Relaxed point defects in Ge8Se7S (P-1)

Each is one defect in a periodic cell, named by the atoms that it adds and removes. Nearby atoms may have rearranged, and its site needn't be the most stable one. Unless it was free, the lattice is the bulk crystal's, which may come from another functional.

One interstitial Mn atom (Ge48MnS6Se42, charge +3, atomic moments summing to 3.8 μB), relaxed in r2SCAN+rVV10:
97
Lattice="-0.8652 -5.871 10.9001 -1.4199 9.7023 10.9133 -12.9296 -7.7622 0.0018" pbc="T T T"
Ge -4.307 -2.016 1.349
Ge -1.027 0.016 1.325
Ge -10.832 -5.861 1.358
Ge -7.685 -3.697 1.655
Se -4.015 -2.524 3.833
Se -0.776 -0.547 3.829
Se -10.496 -6.349 3.853
Se -7.266 -4.375 3.988
Ge -0.59 2.84 4.042
Ge -3.808 0.891 4.091
Ge -8.041 -6.808 4.233
Ge -10.396 -2.867 4.194
Ge -7.174 -0.979 4.236
Ge -12.291 -10.645 6.813
Ge -5.797 -6.776 6.836
Ge -11.403 -4.811 6.816
Ge -2.576 -4.836 6.803
Ge -1.683 0.983 6.782
Ge -9.104 -8.625 6.893
Ge -8.149 -2.871 6.86
Ge -4.916 -0.934 6.868
Se -7.978 0.414 7.013
Se -4.654 2.402 6.975
Se -12.109 -7.254 7.075
Se -8.902 -5.311 7.074
Se -5.66 -3.372 7.109
Se -11.257 -1.378 7.109
Se -2.425 -1.439 7.099
Se -1.528 4.451 7.099
Se -7.493 3.346 9.045
S -9.379 -8.176 9.245
S -5.22 -0.431 9.23
Se -12.532 -10.178 9.308
Se -6.127 -6.338 9.313
Se -2.861 -4.374 9.311
Se -11.679 -4.328 9.322
S -14.045 -0.369 9.257
Se -10.775 1.512 9.294
Se -1.995 1.466 9.283
Se -4.311 5.367 9.29
Se -8.428 -2.407 9.363
Ge -7.577 0.04 9.542
Ge -4.522 1.883 9.506
Ge -11.762 -7.74 9.562
Ge -8.647 -5.878 9.553
Ge -5.36 -3.895 9.6
Ge -10.938 -1.902 9.6
Ge -2.111 -1.94 9.602
Ge -1.257 3.894 9.59
Mn -7.944 4.239 11.247
Ge -7.688 -3.841 12.113
Ge -13.979 -7.802 12.21
Ge -10.756 -5.772 12.228
Ge -13.097 -1.987 12.199
Ge -4.274 -2.033 12.194
Ge -9.896 -0.079 12.155
Ge -3.433 3.85 12.165
Ge -6.486 1.745 12.387
Se -4.434 -5.456 12.49
Se -13.267 -5.361 12.514
Se -6.785 -1.485 12.479
Se -3.553 0.4 12.508
Se -12.356 0.455 12.488
Se -2.674 6.259 12.489
Se -10.953 -9.252 12.555
Se -7.684 -7.306 12.585
S -1.133 -3.543 12.565
S -10.027 -3.443 12.55
Se -9.024 2.351 12.609
S -5.914 4.171 12.621
Se -13.72 -8.328 14.72
Se -7.21 -4.466 14.724
Se -3.958 -2.551 14.683
Se -12.795 -2.469 14.721
Se -9.564 -0.532 14.675
Se -3.148 3.351 14.686
Se -10.502 -6.319 14.761
Ge -10.311 -2.965 14.914
Se -6.309 1.338 14.856
Ge -13.576 -4.883 15.017
Ge -7.095 -1.077 14.965
Ge -12.635 0.896 15.012
Ge -3.783 0.892 15.026
Ge -6.166 4.774 15.048
Ge -2.924 6.716 15.003
Ge -7.909 -3.236 17.015
Ge -11.325 -4.856 17.673
Ge -4.869 -0.999 17.667
Ge -14.625 -6.725 17.785
Se -14.43 -3.385 17.948
Se -11.193 -1.388 17.969
Se -8.021 0.504 17.989
Se -4.726 2.424 17.974
Ge -10.899 -1.983 20.373
Ge -7.602 -0.029 20.367
Ge -14.183 -3.927 20.452
Ge -4.356 1.951 20.468

One interstitial Mn atom (Ge48MnS6Se42, charge +1, atomic moments summing to 3.8 μB), relaxed in r2SCAN+rVV10:
97
Lattice="-0.8652 -5.871 10.9001 -1.4199 9.7023 10.9133 -12.9296 -7.7622 0.0018" pbc="T T T"
Ge -4.284 -1.99 1.344
Ge -1.032 0.041 1.32
Ge -10.837 -5.874 1.35
Ge -7.593 -3.814 1.554
Se -4.016 -2.464 3.849
Se -0.782 -0.534 3.825
Se -10.516 -6.337 3.861
Se -7.256 -4.38 3.994
Ge -0.586 2.844 4.039
Ge -10.35 -2.911 4.12
Ge -3.798 0.922 4.113
Ge -8.036 -6.805 4.237
Ge -4.75 -4.886 4.201
Ge -7.137 -1.015 4.177
Ge -12.308 -10.641 6.809
Ge -5.797 -6.769 6.809
Ge -2.575 -4.853 6.818
Ge -11.385 -4.829 6.82
Ge -8.149 -2.895 6.843
Ge -1.682 0.994 6.809
Ge -9.105 -8.629 6.869
Ge -4.928 -0.932 6.876
Se -7.979 0.4 6.99
Se -4.657 2.397 6.964
Se -12.106 -7.268 7.077
Se -8.891 -5.333 7.1
Se -5.658 -3.372 7.128
Se -11.257 -1.393 7.082
Se -2.433 -1.428 7.1
Se -1.537 4.438 7.076
Se -7.56 3.437 8.954
S -14.036 -0.404 9.239
S -5.238 -0.421 9.232
Se -12.55 -10.187 9.319
S -9.35 -8.207 9.252
Se -6.108 -6.347 9.336
Se -2.861 -4.375 9.327
Se -11.69 -4.322 9.321
Se -8.439 -2.39 9.345
Se -10.766 1.487 9.286
Se -2.003 1.48 9.305
Se -4.319 5.352 9.299
Ge -7.605 0.058 9.519
Ge -4.541 1.899 9.495
Ge -11.738 -7.763 9.568
Ge -8.62 -5.906 9.589
Ge -5.362 -3.907 9.621
Ge -10.945 -1.889 9.579
Ge -2.12 -1.935 9.599
Ge -1.268 3.921 9.573
Mn -7.788 4.082 11.265
Ge -13.983 -7.811 12.211
Ge -10.733 -5.778 12.229
Ge -7.643 -3.861 12.176
Ge -13.097 -2.001 12.21
Ge -4.283 -2.014 12.201
Ge -9.872 -0.077 12.178
Ge -6.543 1.866 12.233
Ge -3.457 3.828 12.224
Se -10.899 -9.292 12.504
Se -7.67 -7.348 12.545
Se -13.253 -5.37 12.512
Se -4.425 -5.422 12.508
Se -6.786 -1.479 12.489
Se -12.355 0.437 12.488
Se -3.549 0.415 12.502
Se -2.669 6.251 12.492
S -9.999 -3.458 12.569
S -1.147 -3.527 12.564
Se -9.099 2.37 12.621
S -5.87 4.235 12.697
Se -13.688 -8.338 14.71
Se -10.476 -6.35 14.74
Se -7.202 -4.47 14.747
Se -12.794 -2.488 14.72
Se -3.952 -2.522 14.693
Se -9.571 -0.536 14.68
Se -3.128 3.347 14.724
Se -6.329 1.388 14.817
Ge -10.306 -2.968 14.934
Ge -13.56 -4.911 15.016
Ge -7.083 -1.012 14.99
Ge -12.642 0.911 15.007
Ge -3.838 0.9 15.028
Ge -2.938 6.736 15.002
Ge -7.935 -3.213 17.073
Ge -11.336 -4.859 17.689
Ge -4.889 -0.984 17.692
Ge -14.623 -6.744 17.764
Se -11.227 -1.386 17.913
Se -8.015 0.52 17.908
Se -14.425 -3.396 17.956
Se -4.721 2.412 17.979
Ge -7.656 0.053 20.349
Ge -10.933 -1.933 20.364
Ge -14.161 -3.97 20.455
Ge -4.353 1.911 20.474

One interstitial Mn atom (Ge48MnS6Se42, charge -1, atomic moments summing to 2.6 μB), loosely relaxed in r2SCAN+rVV10:
97
Lattice="-0.8652 -5.871 10.9001 -1.4199 9.7023 10.9133 -12.9296 -7.7622 0.0018" pbc="T T T"
Ge -10.864 -5.903 1.302
Ge -4.277 -1.982 1.257
Ge -7.445 -4.107 1.431
Ge -1.032 0.019 1.352
Se -4.045 -2.504 3.8
Se -10.5 -6.355 3.852
Se -7.207 -4.502 3.94
Se -0.789 -0.518 3.884
Ge -0.581 2.897 4.012
Ge -1.552 -2.951 4.112
Ge -10.43 -2.931 4.147
Ge -3.845 0.939 4.099
Ge -7.121 -0.995 4.205
Ge -5.795 -6.781 6.847
Ge -11.35 -4.838 6.849
Ge -2.573 -4.835 6.819
Ge -8.157 -2.9 6.844
Ge -1.62 0.958 6.821
Ge -12.266 -10.649 6.851
Ge -9.003 -8.753 6.91
Ge -4.955 -0.892 6.885
Se -1.481 4.375 7.036
Se -5.654 -3.343 7.122
Se -11.22 -1.454 7.062
Se -2.436 -1.426 7.101
Se -7.991 0.569 7.077
Se -4.774 2.485 7.069
Se -12.074 -7.275 7.234
Se -8.875 -5.354 7.203
S -14.008 -0.423 9.205
S -5.266 -0.391 9.243
S -8.896 -8.877 9.283
Se -2.852 -4.365 9.336
Se -11.68 -4.31 9.325
Se -8.437 -2.328 9.339
Se -10.781 1.442 9.31
Se -2.046 1.538 9.346
Se -7.577 3.48 9.338
Se -4.25 5.335 9.309
Se -12.537 -10.16 9.37
Se -6.126 -6.297 9.359
Ge -5.353 -3.891 9.615
Ge -2.102 -1.963 9.586
Ge -10.943 -1.855 9.582
Ge -7.644 0.075 9.573
Ge -4.584 1.93 9.573
Ge -1.271 4.013 9.554
Ge -8.554 -5.502 9.743
Ge -11.991 -7.66 9.76
Mn -9.708 -7.537 10.868
Ge -14.067 -7.595 11.641
Ge -7.567 -3.991 12.22
Ge -13.1 -1.985 12.21
Ge -4.324 -1.957 12.191
Ge -9.873 -0.047 12.22
Ge -6.576 1.918 12.27
Ge -3.479 3.839 12.258
Ge -10.744 -5.782 12.372
Se -13.184 -5.32 12.419
Se -10.792 -9.348 12.53
Se -4.429 -5.417 12.503
S -1.16 -3.558 12.548
Se -6.832 -1.535 12.486
Se -12.38 0.442 12.52
Se -3.705 0.486 12.464
Se -9.124 2.371 12.532
Se -2.663 6.265 12.519
Se -7.697 -7.456 12.553
S -9.953 -3.576 12.553
S -5.836 4.239 12.608
Se -13.685 -8.354 14.49
Se -12.764 -2.547 14.703
Se -3.967 -2.507 14.688
Se -9.58 -0.607 14.722
Se -3.083 3.301 14.745
Se -10.483 -6.361 14.815
Se -7.217 -4.466 14.767
Se -6.361 1.385 14.783
Ge -13.538 -4.982 14.979
Ge -10.275 -3.048 14.966
Ge -7.082 -1.065 15.003
Ge -12.64 0.912 15.046
Ge -3.844 0.859 14.975
Ge -9.431 2.77 15.044
Ge -6.114 4.723 14.996
Ge -14.573 -6.806 17.724
Ge -11.369 -4.854 17.737
Ge -8.137 -2.85 17.731
Ge -4.86 -0.953 17.736
Se -11.215 -1.521 17.926
Se -7.884 0.468 17.928
Se -14.437 -3.386 17.978
Se -4.713 2.439 17.994
Ge -14.129 -4.004 20.47
Ge -10.937 -1.846 20.463
Ge -7.795 0.077 20.477
Ge -4.324 1.847 20.473

One interstitial Mn atom (Ge48MnS6Se42, charge -3), loosely relaxed in r2SCAN+rVV10:
97
Lattice="-0.8652 -5.871 10.9001 -1.4199 9.7023 10.9133 -12.9296 -7.7622 0.0018" pbc="T T T"
Ge -4.452 -1.75 1.32
Ge -10.837 -5.872 1.366
Se -7.258 -4.446 3.61
Se -4.063 -2.46 3.787
Se -10.528 -6.281 3.889
Se -0.777 -0.521 3.859
Ge -0.577 2.736 3.872
Ge -10.262 -3.027 4.009
Ge -1.555 -2.92 4.104
Ge -7.104 -0.965 4.127
Ge -3.904 0.972 4.109
Ge -11.248 -8.718 4.21
Ge -8.016 -6.733 4.172
Ge -1.505 0.7 6.332
Ge -5.793 -6.817 6.829
Ge -11.391 -4.872 6.836
Ge -12.259 -10.663 6.875
Ge -9.059 -8.77 6.937
Ge -8.175 -2.857 6.881
Ge -4.917 -0.891 6.867
Se -11.972 -7.397 7.019
Se -2.414 -1.579 6.975
Se -8.876 -5.329 7.114
Se -5.675 -3.348 7.091
Se -11.26 -1.518 7.065
Se -7.874 0.447 7.063
Se -4.753 2.454 7.133
Se -1.52 4.413 7.123
Se -1.921 1.383 9.131
S -5.081 -0.523 9.211
Se -12.667 -10.067 9.308
S -9.394 -8.122 9.348
Se -6.111 -6.276 9.323
Se -11.652 -4.492 9.291
Se -2.946 -4.248 9.276
S -13.979 -0.381 9.336
Se -8.461 -2.397 9.376
Se -10.299 0.778 9.424
Se -7.595 3.407 9.434
Se -4.25 5.332 9.406
Ge -2.206 -1.718 9.513
Ge -11.899 -7.645 9.561
Ge -8.623 -5.811 9.635
Ge -5.465 -3.808 9.605
Ge -10.959 -1.773 9.62
Ge -7.715 0.069 9.608
Ge -4.382 1.736 9.598
Ge -1.18 3.755 9.595
Mn -11.262 2.243 10.974
Ge -8.717 -9.59 11.301
Ge -1.95 -5.504 11.262
Ge -13.994 -7.809 12.211
Ge -13.093 -1.959 12.171
Ge -6.636 1.986 12.153
Ge -10.705 -5.852 12.315
Ge -4.29 -1.981 12.256
Ge -3.465 3.863 12.267
Se -11.023 -9.309 12.356
Ge -7.46 -4.151 12.356
S -1.094 -3.474 12.352
Ge -9.793 -0.227 12.396
Se -7.775 -7.081 12.543
Se -13.256 -5.394 12.536
Se -6.746 -1.549 12.529
Se -3.549 0.466 12.55
Se -2.657 6.304 12.514
Se -4.603 -5.238 12.557
S -9.945 -3.615 12.622
Se -12.235 0.475 12.566
Se -9.248 2.228 12.564
S -5.841 4.281 12.558
Se -13.654 -8.437 14.694
Se -12.756 -2.497 14.723
Se -3.91 -2.506 14.737
Se -6.386 1.422 14.734
Se -10.501 -6.423 14.809
Se -3.117 3.38 14.807
Se -7.28 -4.332 14.905
Se -9.497 -0.717 14.88
Ge -6.259 4.795 14.92
Ge -13.535 -4.903 15.03
Ge -10.265 -3.163 14.97
Ge -6.977 -1.083 15.007
Ge -3.898 0.957 15.057
Ge -3.859 4.744 17.609
Ge -11.294 -4.948 17.813
Ge -8.113 -2.939 17.827
Ge -4.869 -0.998 17.795
Ge -14.608 -6.769 17.867
Se -4.691 2.373 17.992
Se -7.969 0.465 18.06
Se -14.362 -3.401 18.19
Se -11.224 -1.44 18.266
Ge -4.261 1.876 20.495
Ge -7.622 -0.079 20.557
Ge -14.119 -3.749 20.785
Ge -11.082 -1.884 20.843

One interstitial Mn atom (Ge48MnS6Se42, charge -2, atomic moments summing to 1.8 μB), loosely relaxed in r2SCAN+rVV10:
97
Lattice="-0.8652 -5.871 10.9001 -1.4199 9.7023 10.9133 -12.9296 -7.7622 0.0018" pbc="T T T"
Ge -4.294 -1.996 1.234
Ge -10.859 -5.864 1.255
Ge -1.028 0.011 1.344
Ge -7.445 -4.091 1.426
Se -10.501 -6.342 3.827
Se -4.045 -2.51 3.791
Se -7.21 -4.5 3.929
Se -0.791 -0.516 3.884
Ge -0.567 2.904 3.991
Ge -10.417 -2.944 4.144
Ge -3.855 0.938 4.087
Ge -7.129 -0.993 4.191
Ge -2.567 -4.854 6.825
Ge -11.348 -4.847 6.814
Ge -1.594 0.946 6.814
Ge -12.275 -10.654 6.865
Ge -5.803 -6.771 6.88
Ge -8.172 -2.91 6.858
Ge -4.953 -0.908 6.896
Ge -9.021 -8.72 6.992
Se -1.472 4.364 7.019
Se -5.661 -3.356 7.132
Se -11.201 -1.473 7.052
Se -2.43 -1.432 7.111
Se -7.992 0.577 7.081
Se -4.783 2.482 7.073
Se -8.891 -5.349 7.189
Se -12.069 -7.274 7.277
S -13.995 -0.442 9.189
S -5.268 -0.387 9.246
Se -2.859 -4.387 9.337
Se -11.673 -4.292 9.296
Se -10.774 1.432 9.305
Se -2.053 1.547 9.331
Se -4.218 5.319 9.305
Se -12.53 -10.187 9.372
S -8.869 -8.897 9.37
Se -6.15 -6.313 9.374
Se -8.44 -2.326 9.351
Se -7.592 3.504 9.356
Ge -1.275 4.029 9.538
Ge -5.367 -3.918 9.626
Ge -2.089 -1.988 9.595
Ge -10.946 -1.841 9.584
Ge -7.654 0.076 9.573
Ge -4.589 1.935 9.579
Ge -11.888 -7.614 9.844
Ge -8.684 -5.527 9.815
Mn -9.719 -7.508 10.919
Ge -14.014 -7.542 11.524
Ge -7.608 -3.986 12.185
Ge -13.091 -1.998 12.213
Ge -4.339 -1.927 12.188
Ge -9.872 -0.051 12.23
Ge -10.687 -5.843 12.319
Ge -6.569 1.901 12.284
Ge -3.47 3.824 12.263
Se -13.151 -5.302 12.386
Se -10.784 -9.301 12.5
Se -7.711 -7.452 12.531
Se -4.426 -5.427 12.497
S -1.171 -3.561 12.526
Se -6.851 -1.52 12.488
Se -12.38 0.436 12.53
Se -3.728 0.5 12.474
Se -9.127 2.362 12.541
Se -2.66 6.257 12.52
S -9.967 -3.569 12.553
S -5.825 4.226 12.615
Se -13.663 -8.356 14.487
Se -7.223 -4.469 14.749
Se -12.766 -2.551 14.712
Se -3.967 -2.512 14.677
Se -9.591 -0.602 14.729
Se -3.074 3.291 14.744
Se -10.478 -6.375 14.799
Se -6.372 1.393 14.802
Ge -13.52 -5.002 14.937
Ge -10.273 -3.055 14.956
Ge -7.091 -1.06 14.997
Ge -3.854 0.849 14.968
Ge -12.637 0.928 15.049
Ge -9.443 2.772 15.048
Ge -6.116 4.722 14.995
Ge -2.97 6.75 15.023
Ge -14.55 -6.821 17.706
Ge -11.376 -4.86 17.742
Ge -4.855 -0.956 17.741
Ge -8.149 -2.836 17.756
Se -11.216 -1.497 17.937
Se -7.899 0.48 17.944
Se -14.43 -3.401 17.974
Se -4.716 2.424 18.001
Ge -14.11 -4.016 20.463
Ge -10.956 -1.776 20.476
Ge -7.821 0.117 20.492
Ge -4.309 1.827 20.475

One interstitial Mn atom (Ge48MnS6Se42, atomic moments summing to 3.3 μB), loosely relaxed in r2SCAN+rVV10:
97
Lattice="-0.8652 -5.871 10.9001 -1.4199 9.7023 10.9133 -12.9296 -7.7622 0.0018" pbc="T T T"
Ge -10.82 -5.883 1.345
Ge -4.289 -2.006 1.337
Ge -1.026 0.029 1.323
Ge -7.57 -3.831 1.539
Se -4.013 -2.476 3.845
Se -0.774 -0.54 3.83
Se -10.501 -6.342 3.867
Se -7.247 -4.377 3.995
Ge -0.581 2.828 4.038
Ge -10.334 -2.917 4.124
Ge -3.799 0.909 4.113
Ge -8.01 -6.813 4.237
Ge -4.752 -4.904 4.193
Ge -7.14 -1.024 4.203
Ge -12.304 -10.64 6.798
Ge -9.093 -8.624 6.849
Ge -5.822 -6.774 6.802
Ge -2.582 -4.86 6.817
Ge -11.384 -4.827 6.815
Ge -8.152 -2.888 6.843
Ge -1.681 0.997 6.813
Ge -4.946 -0.912 6.879
Se -7.981 0.406 6.986
Se -4.666 2.408 6.959
Se -12.105 -7.268 7.084
Se -8.893 -5.331 7.101
Se -5.66 -3.354 7.134
Se -11.257 -1.395 7.082
Se -2.447 -1.422 7.1
Se -1.546 4.444 7.078
Se -7.56 3.445 8.945
S -14.037 -0.402 9.24
S -5.242 -0.408 9.242
Se -12.545 -10.185 9.314
S -9.344 -8.206 9.257
Se -6.113 -6.355 9.338
Se -2.871 -4.368 9.327
Se -11.69 -4.318 9.321
Se -10.765 1.484 9.28
Se -2.012 1.492 9.309
Se -4.332 5.35 9.325
Se -8.438 -2.379 9.351
Ge -7.611 0.076 9.544
Ge -4.552 1.915 9.493
Ge -11.725 -7.759 9.576
Ge -8.621 -5.9 9.609
Ge -5.375 -3.904 9.63
Ge -10.943 -1.881 9.582
Ge -2.119 -1.933 9.594
Ge -1.27 3.931 9.575
Mn -7.791 4.068 11.249
Ge -13.977 -7.823 12.215
Ge -10.722 -5.786 12.23
Ge -7.64 -3.865 12.161
Ge -13.098 -1.998 12.207
Ge -4.288 -2.03 12.193
Ge -9.86 -0.076 12.164
Ge -6.541 1.859 12.191
Ge -3.48 3.828 12.207
Se -10.888 -9.302 12.508
Se -13.248 -5.379 12.51
Se -4.423 -5.433 12.509
Se -6.785 -1.484 12.502
Se -12.355 0.437 12.486
Se -3.543 0.404 12.502
Se -2.667 6.257 12.487
Se -7.665 -7.354 12.555
S -9.996 -3.463 12.563
S -1.136 -3.539 12.565
Se -9.113 2.371 12.597
S -5.87 4.247 12.681
Se -13.679 -8.351 14.715
Se -10.476 -6.349 14.748
Se -7.2 -4.479 14.737
Se -12.791 -2.491 14.72
Se -3.947 -2.538 14.693
Se -9.568 -0.519 14.68
Se -3.13 3.341 14.716
Se -6.332 1.407 14.779
Ge -10.296 -2.958 14.934
Ge -13.559 -4.916 15.011
Ge -7.086 -0.991 15.026
Ge -12.626 0.91 15.009
Ge -3.846 0.899 15.021
Ge -2.937 6.727 14.997
Ge -7.949 -3.208 17.051
Ge -11.333 -4.856 17.679
Ge -4.907 -0.973 17.712
Ge -14.623 -6.74 17.767
Se -11.229 -1.388 17.914
Se -8.026 0.528 17.903
Se -14.428 -3.397 17.961
Se -4.733 2.406 17.978
Ge -10.919 -1.928 20.374
Ge -7.68 0.099 20.436
Ge -14.155 -3.968 20.458
Ge -4.362 1.901 20.474

One interstitial Mn atom (Ge48MnS6Se42, charge +2, atomic moments summing to 4.5 μB), loosely relaxed in r2SCAN+rVV10:
97
Lattice="-0.8652 -5.871 10.9001 -1.4199 9.7023 10.9133 -12.9296 -7.7622 0.0018" pbc="T T T"
Ge -10.848 -5.85 1.339
Ge -4.303 -1.996 1.333
Ge -1.03 0.03 1.33
Ge -7.683 -3.686 1.58
Se -10.501 -6.335 3.844
Se -4.018 -2.503 3.826
Se -0.781 -0.544 3.831
Se -7.277 -4.355 3.952
Ge -0.593 2.844 4.04
Ge -3.817 0.913 4.1
Ge -8.042 -6.789 4.231
Ge -4.766 -4.901 4.165
Ge -10.385 -2.869 4.164
Ge -7.163 -0.971 4.209
Ge -12.308 -10.642 6.815
Ge -5.799 -6.758 6.828
Ge -11.395 -4.828 6.812
Ge -2.573 -4.845 6.812
Ge -8.152 -2.884 6.849
Ge -1.682 0.985 6.797
Ge -9.114 -8.627 6.888
Ge -4.925 -0.925 6.871
Se -7.979 0.405 6.997
Se -4.658 2.391 6.972
Se -12.105 -7.269 7.069
Se -8.894 -5.325 7.074
Se -5.661 -3.367 7.104
Se -11.258 -1.392 7.087
Se -2.434 -1.435 7.09
Se -1.524 4.434 7.083
Se -7.54 3.411 9.005
S -14.037 -0.397 9.245
S -5.232 -0.43 9.231
Se -12.55 -10.184 9.32
S -9.365 -8.191 9.262
Se -6.117 -6.336 9.32
Se -2.861 -4.372 9.319
Se -11.684 -4.334 9.318
Se -10.772 1.497 9.291
Se -1.998 1.467 9.296
Se -4.315 5.358 9.291
Se -8.436 -2.399 9.351
Ge -7.596 0.05 9.523
Ge -4.531 1.889 9.5
Ge -11.757 -7.752 9.561
Ge -8.637 -5.886 9.561
Ge -5.358 -3.892 9.593
Ge -10.945 -1.903 9.579
Ge -2.124 -1.934 9.59
Ge -1.261 3.902 9.575
Mn -7.853 4.18 11.309
Ge -7.68 -3.843 12.14
Ge -13.979 -7.798 12.212
Ge -10.748 -5.773 12.226
Ge -13.092 -1.996 12.209
Ge -4.277 -2.024 12.197
Ge -9.889 -0.103 12.177
Ge -3.404 3.824 12.207
Ge -6.47 1.715 12.421
Se -10.967 -9.24 12.532
Se -13.26 -5.36 12.513
Se -4.43 -5.438 12.501
Se -6.786 -1.478 12.484
Se -12.354 0.444 12.493
Se -3.558 0.412 12.507
Se -2.667 6.251 12.484
Se -7.681 -7.28 12.568
S -1.152 -3.531 12.564
S -10.021 -3.447 12.559
Se -9.03 2.317 12.622
S -5.851 4.145 12.67
Se -13.72 -8.323 14.719
Se -7.215 -4.447 14.735
Se -12.795 -2.474 14.725
Se -3.959 -2.532 14.69
Se -9.568 -0.549 14.688
Se -3.122 3.341 14.721
Se -10.497 -6.318 14.751
Ge -10.313 -2.977 14.933
Se -6.297 1.331 14.881
Ge -13.553 -4.896 15.024
Ge -7.093 -1.081 14.985
Ge -12.637 0.913 15.012
Ge -3.769 0.88 15.036
Ge -2.931 6.718 14.995
Ge -7.931 -3.214 17.079
Ge -11.336 -4.859 17.689
Ge -4.871 -1.003 17.687
Ge -14.623 -6.743 17.773
Se -11.221 -1.39 17.931
Se -8.019 0.526 17.929
Se -14.429 -3.393 17.956
Se -4.725 2.42 17.976
Ge -7.631 0.022 20.334
Ge -10.928 -1.953 20.36
Ge -14.172 -3.96 20.455
Ge -4.349 1.925 20.469
